Relaxed structures from a DFT study of these cases:
- the reaction [C2H3O2]* + Ru(chd)(CO)3 → [C2H3O2]Ru(chd)(CO)2* + CO (Ru(chd)(CO)3 = tricarbonyl(1,3-cyclohexadiene)ruthenium) at a full inhibitor layer of acetic acid (bound by AcOH + OH* → C2H3O2* + H2O; 3.4 per nm²), less one molecule per cell, on amorphous SiO2 with 4.1 OH per nm²
- the reaction O-H* + Ru(chd)(CO)3 → O-Ru(CO)3(chd·H)* (Ru(chd)(CO)3 = tricarbonyl(1,3-cyclohexadiene)ruthenium) at a full inhibitor layer of acetic acid (bound by AcOH + OH* → C2H3O2* + H2O; 3.4 per nm²), less one molecule per cell, on amorphous SiO2 with 4.1 OH per nm²
- tricarbonyl(1,3-cyclohexadiene)ruthenium adsorbed on a full inhibitor layer of acetic acid (bound by AcOH + OH* → C2H3O2* + H2O; 3.4 per nm²), less one molecule per cell, on amorphous SiO2 with 4.1 OH per nm²
- the reaction Ru(chd)(CO)3 → Ru(chd)(CO)2* + CO (Ru(chd)(CO)3 = tricarbonyl(1,3-cyclohexadiene)ruthenium) at a full inhibitor layer of acetic acid (bound by AcOH + OH* → C2H3O2* + H2O; 3.4 per nm²), less one molecule per cell, on amorphous SiO2 with 4.1 OH per nm²
- the reaction O-H* + Ru(chd)(CO)3 → O-Ru(CO)3(chd·H)* (Ru(chd)(CO)3 = tricarbonyl(1,3-cyclohexadiene)ruthenium) at a full inhibitor layer of acetic acid (bound by AcOH + OH* → C2H3O2* + H2O; 3.4 per nm²) on amorphous SiO2 with 4.1 OH per nm²
- the reaction Ru(chd)(CO)3 → Ru(chd)(CO)2* + CO (Ru(chd)(CO)3 = tricarbonyl(1,3-cyclohexadiene)ruthenium) at a full inhibitor layer of acetic acid (bound by AcOH + OH* → C2H3O2* + H2O; 3.4 per nm²) on amorphous SiO2 with 4.1 OH per nm²
- tricarbonyl(1,3-cyclohexadiene)ruthenium adsorbed on a full inhibitor layer of acetic acid (bound by AcOH + OH* → C2H3O2* + H2O; 3.4 per nm²) on amorphous SiO2 with 4.1 OH per nm²
- the reaction [C2H3O2]* + Ru(chd)(CO)3 → [C2H3O2]Ru(chd)(CO)2* + CO (Ru(chd)(CO)3 = tricarbonyl(1,3-cyclohexadiene)ruthenium) at a full inhibitor layer of acetic acid (bound by AcOH + OH* → C2H3O2* + H2O; 3.4 per nm²) on amorphous SiO2 with 4.1 OH per nm²

They can include metastable forms and reference structures, such as a clean host or a free molecule. Learned potentials proposed many of the starting structures, and made any amorphous part.

A slab (C19H30O68RuSi29), relaxed in r2SCAN+rVV10 with the first 34 atoms held:
147
Lattice="12.0481 0 0 -0.1842 12.0409 0 0 0 30" pbc="T T F"
H 6.495 8.504 6
H 1.397 2.37 6.221
H 5.891 4.253 6.189
H 11.44 11.547 6.235
O 0.269 11.591 6.618
O 0.771 2.226 6.933
O 8.161 3.645 7.092
H 10.633 4.226 7.212
Si 6.606 3.958 7.436
Si 6.571 8.685 7.449
Si 0.771 0.764 7.654
O 7.192 10.182 7.744
H 2.94 4.14 7.884
Si 9.444 3.98 8.027
O 5.941 2.668 8.148
O 7.549 7.546 8.092
O 5.076 8.57 8.086
O 2.237 0.405 8.21
O 6.488 5.182 8.481
O 9.145 0.083 8.704
O 11.695 0.874 8.784
O 9.067 5.368 8.81
O 3.884 10.753 8.875
O 9.703 2.679 8.951
Si 7.654 6.183 8.968
Si 7.948 10.878 9.001
Si 3.326 0.06 9.346
Si 10.2 1.178 9.301
Si 4.285 9.267 9.312
O 8.806 9.659 9.647
O 2.968 8.441 9.835
O 6.863 11.426 10.101
O 5.329 9.28 10.562
O 2.308 11.819 10.685
Si 3.003 4.313 9.323
O 3.02 5.907 9.452
Si 5.342 2.521 9.649
O 4.468 1.163 9.657
O 4.363 3.746 9.987
O 1.781 3.627 10.136
O 7.372 6.413 10.554
Si 2.841 7.024 10.576
O 6.534 2.64 10.743
O 10.323 1.112 10.914
Si 9.194 9.481 11.219
O 1.392 6.777 11.269
O 10.669 10.055 11.476
O 11.742 3.283 11.563
O 4.122 7.034 11.585
O 9.036 3.213 11.687
Si 1.313 3.351 11.664
Si 7.111 11.499 11.698
O 9.015 7.977 11.758
Si 10.44 2.407 11.897
Si 7.597 2.501 11.943
Si 4.982 8.388 11.918
Si 7.707 7.038 12.013
Si 1.989 0.333 12.116
O 7.869 0.907 12.108
O 8.195 10.395 12.088
O 1.999 1.966 12.193
O 0.274 11.923 12.288
O 6.413 7.917 12.518
O 1.709 4.613 12.628
O 5.846 11.201 12.659
Si 1.187 6.155 12.768
Si 11.354 10.742 12.766
O 4 9.245 12.884
O 8.073 5.962 13.171
O 2.743 11.63 13.207
O 10.613 1.956 13.44
O 7.098 2.995 13.403
O 11.723 6.146 13.4
O 0.176 9.533 13.39
O 1.902 7.346 13.635
O 10.239 11.399 13.784
Si 3.352 10.312 13.92
Si 1.12 8.607 14.314
Si 5.871 11.386 14.281
Si 10.091 0.818 14.443
H 4.608 3.152 14.487
O 6.053 0.905 14.554
Si 7.162 2.053 14.721
Si 8.388 6.036 14.784
O 8.59 1.261 14.889
O 5.659 5.533 14.87
Si 11.283 6.641 14.893
O 9.73 6.994 14.92
O 2.271 9.575 14.881
O 7.192 10.583 14.859
O 4.534 10.772 14.911
O 0.903 0.49 15.164
C 5.921 6.62 15.328
O 1.737 5.213 15.416
O 7.203 7.045 15.435
O 0.1 7.939 15.385
H 3.743 1.979 15.507
C 4.257 2.944 15.493
H 3.929 7.304 15.529
H 5.163 8.605 15.511
O 8.668 4.743 15.665
H 3.547 3.718 15.777
C 4.926 7.598 15.847
H 9.508 10.065 15.821
O 10.854 0.767 15.917
C 0.103 0.377 16.057
O 6.649 2.827 16.057
O 11.667 5.532 16.081
C 7.496 10.677 16.185
C 0.936 5.279 16.313
H 8.439 8.829 16.425
C 5.355 2.913 16.512
C 8.703 9.882 16.533
H 8.756 2.63 16.736
H 4.974 7.609 16.938
O 6.819 11.32 16.946
H 11.037 2.878 17.012
H 11.797 10.83 17.427
C 0.195 11.829 17.4
H 9.012 10.094 17.552
H 1.267 11.746 17.556
O 5.172 2.987 17.697
C 9.014 2.823 17.763
H 10.64 4.31 17.791
Ru 8.831 4.922 17.811
C 1.308 5.165 17.756
C 9.562 6.769 17.839
C 10.462 3.156 17.9
H 2.063 4.39 17.887
C 7.009 5.335 17.999
H 1.772 6.116 18.03
O 10.175 7.683 18.143
H 11.952 0.374 18.187
O 5.944 5.681 18.222
H 8.717 0.81 18.285
H 0.457 5.008 18.412
H 7.35 1.829 18.655
C 8.44 1.793 18.692
C 11.101 2.741 19.186
H 0.119 2.916 19.294
C 8.918 5.011 19.666
C 8.953 1.885 20.125
C 10.419 2.174 20.181
H 8.742 0.953 20.658
H 8.412 2.657 20.685
O 8.938 5.18 20.8
H 10.951 1.91 21.091

A slab (C19H30O68RuSi29), relaxed in r2SCAN+rVV10 with the first 34 atoms held:
147
Lattice="12.0481 0 0 -0.1842 12.0409 0 0 0 30" pbc="T T F"
H 6.495 8.504 6
H 1.397 2.37 6.221
H 5.891 4.253 6.189
H 11.44 11.547 6.235
O 0.269 11.591 6.618
O 0.771 2.226 6.933
O 8.161 3.645 7.092
H 10.633 4.226 7.212
Si 6.606 3.958 7.436
Si 6.571 8.685 7.449
Si 0.771 0.764 7.654
O 7.192 10.182 7.744
H 2.94 4.14 7.884
Si 9.444 3.98 8.027
O 5.941 2.668 8.148
O 7.549 7.546 8.092
O 5.076 8.57 8.086
O 2.237 0.405 8.21
O 6.488 5.182 8.481
O 9.145 0.083 8.704
O 11.695 0.874 8.784
O 9.067 5.368 8.81
O 3.884 10.753 8.875
O 9.703 2.679 8.951
Si 7.654 6.183 8.968
Si 7.948 10.878 9.001
Si 3.326 0.06 9.346
Si 10.2 1.178 9.301
Si 4.285 9.267 9.312
O 8.806 9.659 9.647
O 2.968 8.441 9.835
O 6.863 11.426 10.101
O 5.329 9.28 10.562
O 2.308 11.819 10.685
Si 3.002 4.312 9.324
O 3.016 5.906 9.454
Si 5.342 2.522 9.649
O 4.468 1.164 9.657
O 4.363 3.747 9.986
O 1.781 3.625 10.137
O 7.371 6.414 10.553
Si 2.841 7.024 10.577
O 6.533 2.641 10.746
O 10.323 1.111 10.914
Si 9.194 9.481 11.218
O 1.393 6.78 11.273
O 10.67 10.053 11.474
O 11.742 3.282 11.564
O 4.123 7.034 11.584
O 9.036 3.212 11.689
Si 1.313 3.349 11.665
Si 7.11 11.498 11.698
O 9.015 7.977 11.758
Si 10.439 2.405 11.898
Si 7.596 2.501 11.945
Si 4.982 8.387 11.918
Si 7.707 7.038 12.012
Si 1.989 0.332 12.116
O 7.868 0.907 12.108
O 8.196 10.395 12.088
O 1.999 1.965 12.194
O 0.275 11.922 12.287
O 6.413 7.917 12.518
O 1.708 4.612 12.629
O 5.847 11.199 12.66
Si 1.186 6.154 12.77
Si 11.358 10.738 12.763
O 3.999 9.243 12.884
O 8.073 5.96 13.168
O 2.743 11.628 13.207
O 10.614 1.952 13.439
O 7.1 2.992 13.407
O 11.723 6.146 13.403
O 0.183 9.528 13.382
O 1.903 7.339 13.644
O 10.244 11.392 13.785
Si 3.352 10.311 13.92
Si 1.121 8.605 14.314
Si 5.871 11.384 14.281
Si 10.095 0.812 14.442
H 4.603 3.147 14.528
O 6.053 0.903 14.555
Si 7.167 2.047 14.723
Si 8.388 6.03 14.78
O 8.592 1.251 14.886
O 5.657 5.526 14.855
Si 11.28 6.644 14.894
O 9.726 6.993 14.92
O 2.272 9.573 14.882
O 7.192 10.58 14.858
O 4.534 10.77 14.911
O 0.907 0.488 15.162
C 5.918 6.61 15.319
O 1.735 5.199 15.433
O 7.2 7.033 15.435
O 0.095 7.944 15.383
H 3.731 1.974 15.543
C 4.261 2.929 15.536
H 3.929 7.309 15.494
H 5.174 8.6 15.538
O 8.673 4.734 15.655
H 3.567 3.711 15.839
C 4.921 7.587 15.84
H 9.514 10.084 15.831
O 10.858 0.764 15.915
C 0.107 0.376 16.055
O 6.66 2.815 16.066
O 11.664 5.54 16.085
C 7.494 10.671 16.185
C 0.932 5.29 16.326
H 8.452 8.827 16.402
C 5.371 2.866 16.54
C 8.703 9.88 16.531
H 8.798 2.617 16.714
H 4.945 7.565 16.932
O 6.814 11.31 16.947
H 11.074 2.888 17.012
H 11.794 10.84 17.437
C 0.201 11.834 17.4
H 9.001 10.077 17.557
H 1.273 11.742 17.551
C 9.044 2.807 17.744
O 5.201 2.895 17.729
H 10.651 4.313 17.788
Ru 8.831 4.903 17.803
C 1.299 5.214 17.773
C 9.54 6.758 17.844
C 10.487 3.158 17.895
H 2.072 4.461 17.925
C 7.004 5.292 17.977
H 1.734 6.184 18.031
H 11.969 0.389 18.186
O 5.93 5.62 18.185
O 10.146 7.674 18.155
H 8.781 0.787 18.252
H 0.448 5.048 18.426
H 7.39 1.777 18.613
C 8.48 1.761 18.661
C 11.12 2.75 19.186
H 0.133 2.942 19.306
C 8.903 4.982 19.66
C 8.976 1.855 20.1
C 10.436 2.169 20.173
H 8.776 0.918 20.626
H 8.415 2.615 20.657
O 8.907 5.145 20.794
H 10.963 1.912 21.088

A slab (C10H22O65Si29), relaxed in r2SCAN+rVV10 with the first 34 atoms held:
126
Lattice="12.0481 0 0 -0.1842 12.0409 0 0 0 27.5" pbc="T T F"
H 6.495 8.504 6
H 1.397 2.37 6.221
H 5.891 4.253 6.189
H 11.44 11.547 6.235
O 0.269 11.591 6.618
O 0.771 2.226 6.933
O 8.161 3.645 7.092
H 10.633 4.226 7.212
Si 6.606 3.958 7.436
Si 6.571 8.685 7.449
Si 0.771 0.764 7.654
O 7.192 10.182 7.743
H 2.94 4.14 7.884
Si 9.444 3.98 8.027
O 5.941 2.668 8.148
O 7.549 7.546 8.092
O 5.076 8.57 8.086
O 2.237 0.405 8.21
O 6.488 5.182 8.481
O 9.145 0.083 8.704
O 11.695 0.874 8.784
O 9.067 5.368 8.81
O 3.884 10.753 8.875
O 9.703 2.679 8.951
Si 7.654 6.183 8.968
Si 7.948 10.878 9
Si 3.326 0.06 9.347
Si 10.2 1.178 9.301
Si 4.285 9.267 9.312
O 8.806 9.659 9.647
O 2.968 8.441 9.835
O 6.863 11.426 10.101
O 5.329 9.28 10.562
O 2.308 11.819 10.685
Si 3.004 4.296 9.329
O 3 5.891 9.474
O 4.473 1.164 9.66
Si 5.354 2.52 9.656
O 4.375 3.749 9.988
O 1.797 3.573 10.135
O 7.306 6.457 10.52
Si 2.844 7.024 10.584
O 6.543 2.645 10.763
O 10.338 1.103 10.908
Si 9.2 9.473 11.215
O 1.411 6.784 11.307
O 10.689 9.989 11.484
O 11.747 3.279 11.574
O 4.134 7.038 11.585
Si 1.32 3.308 11.666
O 9.005 7.962 11.737
Si 7.109 11.484 11.711
O 9.051 3.177 11.765
Si 10.466 2.37 11.924
Si 4.972 8.405 11.922
Si 7.603 2.464 11.966
Si 7.664 7.079 11.96
Si 2 0.286 12.135
O 7.907 0.882 12.071
O 8.195 10.375 12.091
O 1.972 1.918 12.215
O 0.308 11.814 12.297
O 6.409 7.959 12.523
O 1.759 4.569 12.613
O 5.88 11.261 12.746
Si 1.223 6.101 12.781
Si 11.425 10.61 12.78
O 4.006 9.244 12.904
O 7.965 5.924 13.038
O 2.76 11.594 13.224
O 10.74 1.825 13.419
O 7.058 2.862 13.447
O 11.756 6.07 13.39
O 0.24 9.372 13.353
O 1.961 7.222 13.712
O 10.343 11.246 13.841
Si 3.352 10.285 13.968
H 5.599 4.814 14.1
Si 10.233 0.693 14.435
H 5.098 6.473 14.36
Si 1.155 8.488 14.356
Si 5.89 11.375 14.384
Si 8.545 5.72 14.53
O 9.191 4.247 14.613
O 6.13 0.876 14.807
O 8.703 1.064 14.79
Si 7.337 1.936 14.76
C 5.2 5.501 14.848
Si 11.284 6.521 14.888
O 9.704 6.827 14.85
O 2.28 9.501 14.904
O 7.159 10.475 14.933
O 4.529 10.757 14.958
O 0.971 0.233 15.226
H 4.227 5.164 15.195
O 0.086 7.82 15.392
H 9.402 3.912 15.514
O 1.574 4.931 15.507
O 7.422 5.999 15.681
H 9.435 9.572 15.713
O 10.955 0.755 15.927
O 11.477 5.324 16.019
C 6.14 5.631 16.001
C 0.186 0.354 16.132
O 7.175 2.823 16.126
C 0.611 4.684 16.191
C 7.606 10.537 16.221
H 8.229 8.523 16.421
C 8.666 9.522 16.485
O 7.167 11.328 17.016
H 11.759 3.003 17.104
O 9.175 3.194 17.068
C 7.995 2.949 17.196
O 5.853 5.487 17.156
C 0.547 3.679 17.289
H 1.49 3.143 17.357
H 9.088 9.675 17.474
C 0.469 0.059 17.568
H 1.357 12.03 17.727
H 11.872 11.139 17.811
H 0.016 0.807 18.217
H 0.329 4.186 18.23
H 6.858 1.776 18.519
C 7.281 2.783 18.486
H 6.454 3.495 18.517
H 7.961 2.943 19.316

A slab (C19H30O68RuSi29), relaxed in r2SCAN+rVV10 with the first 34 atoms held:
147
Lattice="12.0481 0 0 -0.1842 12.0409 0 0 0 30" pbc="T T F"
H 6.495 8.504 6
H 1.397 2.37 6.221
H 5.891 4.253 6.189
H 11.44 11.547 6.236
O 0.269 11.591 6.618
O 0.771 2.226 6.933
O 8.161 3.645 7.092
H 10.633 4.226 7.212
Si 6.606 3.958 7.436
Si 6.571 8.685 7.449
Si 0.771 0.764 7.654
O 7.192 10.182 7.744
H 2.94 4.14 7.884
Si 9.444 3.98 8.027
O 5.941 2.668 8.148
O 7.549 7.546 8.092
O 5.076 8.57 8.086
O 2.237 0.405 8.21
O 6.488 5.182 8.481
O 9.145 0.083 8.704
O 11.695 0.874 8.784
O 9.067 5.368 8.81
O 3.884 10.753 8.875
O 9.703 2.679 8.951
Si 7.654 6.183 8.968
Si 7.948 10.878 9.001
Si 3.326 0.06 9.346
Si 10.2 1.178 9.301
Si 4.285 9.267 9.312
O 8.806 9.659 9.647
O 2.968 8.441 9.835
O 6.863 11.426 10.101
O 5.329 9.28 10.562
O 2.308 11.819 10.685
Si 3.003 4.298 9.33
O 2.998 5.893 9.476
O 4.472 1.164 9.658
Si 5.353 2.52 9.656
O 4.375 3.75 9.987
O 1.796 3.581 10.14
O 7.3 6.459 10.517
Si 2.84 7.025 10.587
O 6.543 2.641 10.762
O 10.336 1.106 10.908
Si 9.199 9.473 11.216
O 1.41 6.787 11.315
O 10.684 9.99 11.494
O 11.741 3.287 11.566
O 4.133 7.04 11.586
Si 1.315 3.313 11.669
O 9.002 7.961 11.736
Si 7.106 11.482 11.71
O 9.045 3.177 11.771
Si 10.464 2.375 11.923
Si 4.968 8.409 11.922
Si 7.6 2.458 11.967
Si 7.661 7.08 11.955
Si 1.997 0.288 12.134
O 7.907 0.877 12.075
O 8.189 10.37 12.091
O 1.961 1.918 12.209
O 0.306 11.813 12.293
O 6.405 7.958 12.524
O 1.747 4.571 12.623
O 5.872 11.257 12.737
Si 1.21 6.103 12.789
Si 11.422 10.616 12.789
O 3.999 9.245 12.902
O 7.956 5.918 13.029
O 2.757 11.596 13.228
O 10.743 1.838 13.419
O 7.048 2.852 13.447
O 11.744 6.076 13.398
O 0.237 9.379 13.363
O 1.951 7.218 13.726
O 10.343 11.262 13.846
H 5.202 6.27 13.957
Si 3.346 10.284 13.97
H 5.627 4.585 14.165
Si 10.242 0.711 14.443
Si 1.146 8.488 14.367
Si 5.894 11.359 14.375
Si 8.528 5.731 14.523
O 9.136 4.253 14.671
C 5.212 5.452 14.68
O 6.145 0.855 14.809
O 8.711 1.082 14.803
Si 7.334 1.936 14.765
O 9.685 6.832 14.839
Si 11.267 6.525 14.899
O 2.278 9.499 14.91
O 7.169 10.453 14.901
H 4.197 5.252 15.013
O 4.531 10.749 14.956
O 0.97 0.255 15.206
C 3.55 2.374 15.193
O 0.071 7.824 15.398
H 9.331 3.944 15.589
O 1.555 4.915 15.591
O 7.364 6.055 15.644
H 9.471 9.582 15.61
C 6.056 5.841 15.841
O 10.968 0.789 15.931
O 11.446 5.331 16.024
C 0.206 0.409 16.128
O 7.151 2.827 16.124
C 7.648 10.526 16.175
O 3.379 2.061 16.262
C 0.581 4.722 16.278
H 8.314 8.538 16.411
C 8.739 9.544 16.417
O 5.589 6.011 16.952
O 7.2 11.304 16.979
O 9.115 3.228 17.125
C 7.963 2.866 17.219
H 11.679 3.178 17.373
H 9.204 9.724 17.382
C 0.497 3.834 17.47
C 0.529 0.171 17.564
H 1.419 3.274 17.591
H 1.604 0.229 17.716
H 4.738 8.845 17.719
H 0.013 11.201 17.816
H -0.006 0.861 18.213
O 9.399 6.634 18.275
H 7.136 1.345 18.382
H 0.314 4.453 18.352
C 7.284 2.427 18.459
H 6.298 2.885 18.525
C 8.258 6.673 18.469
C 5.055 8.511 18.703
H 6.9 9.68 18.751
Ru 6.43 6.788 18.872
H 3.525 7.024 18.922
C 6.289 8.933 19.241
H 7.88 2.668 19.333
C 4.377 7.48 19.42
C 6.319 5.278 19.972
C 6.677 8.207 20.435
O 6.25 4.5 20.826
H 7.684 8.395 20.797
C 4.297 7.569 20.932
H 3.505 8.274 21.215
H 4.002 6.598 21.334
C 5.644 8.013 21.528
H 5.532 8.947 22.092
H 6.012 7.267 22.236

A slab (C18H30O67RuSi29), relaxed in r2SCAN+rVV10 with the first 34 atoms held:
145
Lattice="12.0481 0 0 -0.1842 12.0409 0 0 0 30" pbc="T T F"
H 6.495 8.504 6
H 1.397 2.37 6.221
H 5.891 4.253 6.189
H 11.44 11.547 6.235
O 0.269 11.591 6.618
O 0.771 2.226 6.933
O 8.161 3.645 7.092
H 10.633 4.226 7.212
Si 6.606 3.958 7.436
Si 6.571 8.685 7.449
Si 0.771 0.764 7.654
O 7.192 10.182 7.744
H 2.94 4.14 7.884
Si 9.444 3.98 8.027
O 5.941 2.668 8.148
O 7.549 7.546 8.092
O 5.076 8.57 8.086
O 2.237 0.405 8.21
O 6.488 5.182 8.481
O 9.145 0.083 8.704
O 11.695 0.874 8.784
O 9.067 5.368 8.81
O 3.884 10.753 8.875
O 9.703 2.679 8.951
Si 7.654 6.183 8.968
Si 7.948 10.878 9.001
Si 3.326 0.06 9.346
Si 10.2 1.178 9.301
Si 4.285 9.267 9.312
O 8.806 9.659 9.647
O 2.968 8.441 9.835
O 6.863 11.426 10.101
O 5.329 9.28 10.562
O 2.308 11.819 10.685
Si 3.002 4.297 9.331
O 2.993 5.891 9.483
O 4.473 1.164 9.659
Si 5.354 2.519 9.657
O 4.375 3.749 9.988
O 1.795 3.572 10.135
O 7.302 6.464 10.514
Si 2.838 7.027 10.591
O 6.541 2.64 10.768
O 10.34 1.102 10.907
Si 9.203 9.482 11.214
O 1.407 6.793 11.32
O 10.685 10.01 11.487
O 11.744 3.278 11.574
O 4.133 7.042 11.588
Si 1.317 3.311 11.666
O 9.018 7.967 11.729
Si 7.106 11.481 11.712
O 9.05 3.173 11.761
Si 10.465 2.367 11.926
Si 7.68 7.084 11.947
Si 4.978 8.404 11.925
Si 7.607 2.454 11.966
Si 1.999 0.29 12.134
O 7.916 0.874 12.07
O 8.184 10.365 12.093
O 1.974 1.922 12.213
O 0.309 11.819 12.304
O 6.416 7.944 12.524
O 1.751 4.575 12.611
O 5.875 11.269 12.746
Si 1.209 6.104 12.794
Si 11.421 10.619 12.791
O 4.02 9.238 12.92
O 8.02 5.911 12.994
O 2.766 11.595 13.215
O 10.735 1.827 13.422
O 7.068 2.851 13.449
O 11.74 6.075 13.403
O 0.226 9.371 13.356
H 5.816 4.949 13.587
O 1.949 7.224 13.726
O 10.343 11.252 13.855
Si 3.349 10.289 13.968
H 4.799 6.284 14.139
C 5.232 5.319 14.423
Si 1.14 8.493 14.366
Si 5.885 11.379 14.386
Si 10.24 0.701 14.453
Si 8.553 5.685 14.495
O 9.196 4.218 14.609
H 4.402 4.653 14.655
O 6.137 0.876 14.815
O 8.708 1.068 14.812
Si 7.343 1.937 14.773
Si 11.278 6.512 14.912
O 9.685 6.79 14.893
O 2.266 9.514 14.898
O 7.143 10.458 14.93
O 4.52 10.77 14.959
O 0.985 0.275 15.216
O 0.065 7.827 15.398
H 9.403 3.89 15.517
O 1.576 4.921 15.465
O 7.321 5.929 15.567
C 6.028 5.546 15.664
H 9.335 9.416 15.757
O 10.971 0.775 15.936
O 11.498 5.322 16.041
C 0.21 0.392 16.133
O 7.151 2.839 16.126
C 0.647 4.701 16.204
H 4.937 8.391 16.243
C 7.558 10.493 16.232
H 2.915 6.931 16.468
H 8.064 8.455 16.485
C 8.559 9.429 16.524
O 5.52 5.467 16.759
O 7.128 11.297 17.018
O 9.143 3.248 17.07
C 7.954 3.044 17.198
C 4.404 8.306 17.187
H 1.506 3.101 17.295
C 3.239 7.494 17.341
H 11.756 3.235 17.428
C 0.654 3.771 17.367
H 8.982 9.577 17.514
C 0.513 0.109 17.566
H 1.588 0.067 17.718
H 1.564 8.764 17.78
H -0.102 11.177 17.816
H 0.046 0.844 18.219
H 0.755 4.362 18.282
C 2.145 7.975 18.276
H 6.391 3.742 18.429
C 4.959 8.836 18.368
H 5.867 9.425 18.369
C 7.212 3.022 18.481
H 1.445 7.157 18.468
H 6.767 2.033 18.611
Ru 4.904 6.665 18.568
H 7.874 3.261 19.308
C 3.813 5.379 19.387
C 6.447 6.442 19.621
C 4.258 8.411 19.569
C 2.744 8.497 19.593
H 2.439 9.535 19.779
O 3.029 4.734 19.942
O 7.378 6.342 20.296
H 2.374 7.912 20.439
H 4.736 8.662 20.511

A slab (C17H28O67RuSi29), relaxed in r2SCAN+rVV10 with the first 34 atoms held:
142
Lattice="12.0481 0 0 -0.1842 12.0409 0 0 0 30" pbc="T T F"
H 6.495 8.504 6
H 1.397 2.37 6.221
H 5.891 4.253 6.189
H 11.44 11.547 6.236
O 0.269 11.591 6.618
O 0.771 2.226 6.933
O 8.161 3.645 7.092
H 10.633 4.226 7.212
Si 6.606 3.958 7.436
Si 6.571 8.685 7.449
Si 0.771 0.764 7.654
O 7.192 10.182 7.744
H 2.94 4.14 7.884
Si 9.444 3.98 8.027
O 5.941 2.668 8.148
O 7.549 7.546 8.092
O 5.076 8.57 8.086
O 2.237 0.405 8.21
O 6.488 5.182 8.481
O 9.145 0.083 8.704
O 11.695 0.874 8.784
O 9.067 5.368 8.81
O 3.884 10.753 8.875
O 9.703 2.679 8.951
Si 7.654 6.183 8.968
Si 7.948 10.878 9.001
Si 3.326 0.06 9.346
Si 10.2 1.178 9.301
Si 4.285 9.267 9.312
O 8.806 9.659 9.647
O 2.968 8.441 9.835
O 6.863 11.426 10.101
O 5.329 9.28 10.562
O 2.308 11.819 10.685
Si 3 4.299 9.327
O 3.007 5.895 9.464
O 4.471 1.164 9.662
Si 5.35 2.522 9.655
O 4.366 3.746 9.988
O 1.786 3.586 10.132
O 7.321 6.457 10.525
Si 2.846 7.022 10.579
O 6.537 2.661 10.759
O 10.339 1.104 10.906
Si 9.203 9.487 11.217
O 1.412 6.774 11.296
O 10.684 10.026 11.491
O 11.74 3.283 11.573
O 4.136 7.035 11.581
Si 1.311 3.318 11.661
O 9.013 7.976 11.743
Si 7.107 11.49 11.71
O 9.044 3.184 11.757
Si 10.456 2.371 11.925
Si 4.975 8.4 11.918
Si 7.596 2.474 11.962
Si 7.677 7.083 11.966
Si 2.006 0.295 12.132
O 7.894 0.893 12.057
O 8.195 10.385 12.094
O 1.969 1.926 12.206
O 0.328 11.815 12.362
O 6.41 7.955 12.522
O 1.763 4.57 12.615
O 5.879 11.259 12.744
Si 1.23 6.105 12.777
Si 11.41 10.616 12.809
O 3.999 9.249 12.885
O 7.989 5.939 13.054
O 2.764 11.627 13.246
O 10.722 1.823 13.41
O 7.044 2.87 13.443
O 11.768 6.062 13.393
O 0.198 9.351 13.365
O 1.968 7.242 13.69
O 10.372 11.265 13.888
Si 3.354 10.289 13.95
H 5.577 4.925 14.05
Si 1.142 8.487 14.354
Si 5.892 11.375 14.383
Si 10.243 0.715 14.481
Si 8.562 5.71 14.546
H 5.106 6.566 14.456
O 9.188 4.225 14.607
O 8.672 1.037 14.748
Si 7.326 1.925 14.743
O 6.106 0.878 14.797
C 5.199 5.554 14.859
Si 11.316 6.485 14.907
O 9.735 6.789 14.894
O 2.259 9.527 14.874
O 7.156 10.467 14.933
O 4.532 10.741 14.946
H 4.226 5.202 15.193
O 0.118 7.782 15.408
H 9.453 3.879 15.482
O 1.662 5.052 15.53
O 7.433 5.98 15.693
H 9.436 9.592 15.741
O 11.03 0.843 15.885
O 11.534 5.253 16.002
C 6.159 5.574 16.002
O 7.202 2.794 16.129
C 0.709 4.696 16.183
C 7.589 10.534 16.228
H 5.001 8.779 16.373
H 10.613 1.443 16.517
H 2.933 7.296 16.47
H 8.241 8.538 16.474
C 8.666 9.545 16.511
H 0.572 2.665 16.692
O 9.247 2.922 17.03
O 7.112 11.314 17.014
O 5.894 5.321 17.143
C 8.043 2.808 17.182
C 0.727 3.616 17.209
C 4.68 8.317 17.3
C 3.521 7.51 17.355
H 9.093 9.729 17.493
H 1.707 3.58 17.679
O 4.119 0.16 17.77
O 0.244 9.756 17.815
H 11.981 3.742 17.941
C 3.643 11.125 18.036
C 1.351 9.599 18.075
H 6.808 1.744 18.503
C 7.342 2.697 18.482
H 6.595 3.491 18.537
Ru 3.186 9.335 18.541
C 5.285 8.593 18.57
H 6.069 9.345 18.576
C 3.126 7.106 18.67
H 2.15 6.635 18.755
H 8.047 2.764 19.304
H 6.302 6.855 19.279
H 4.414 5.565 19.395
C 4.176 6.606 19.64
C 5.443 7.47 19.572
C 3.056 9.607 20.421
H 5.676 7.893 20.551
H 3.761 6.607 20.651
O 3.019 9.714 21.562
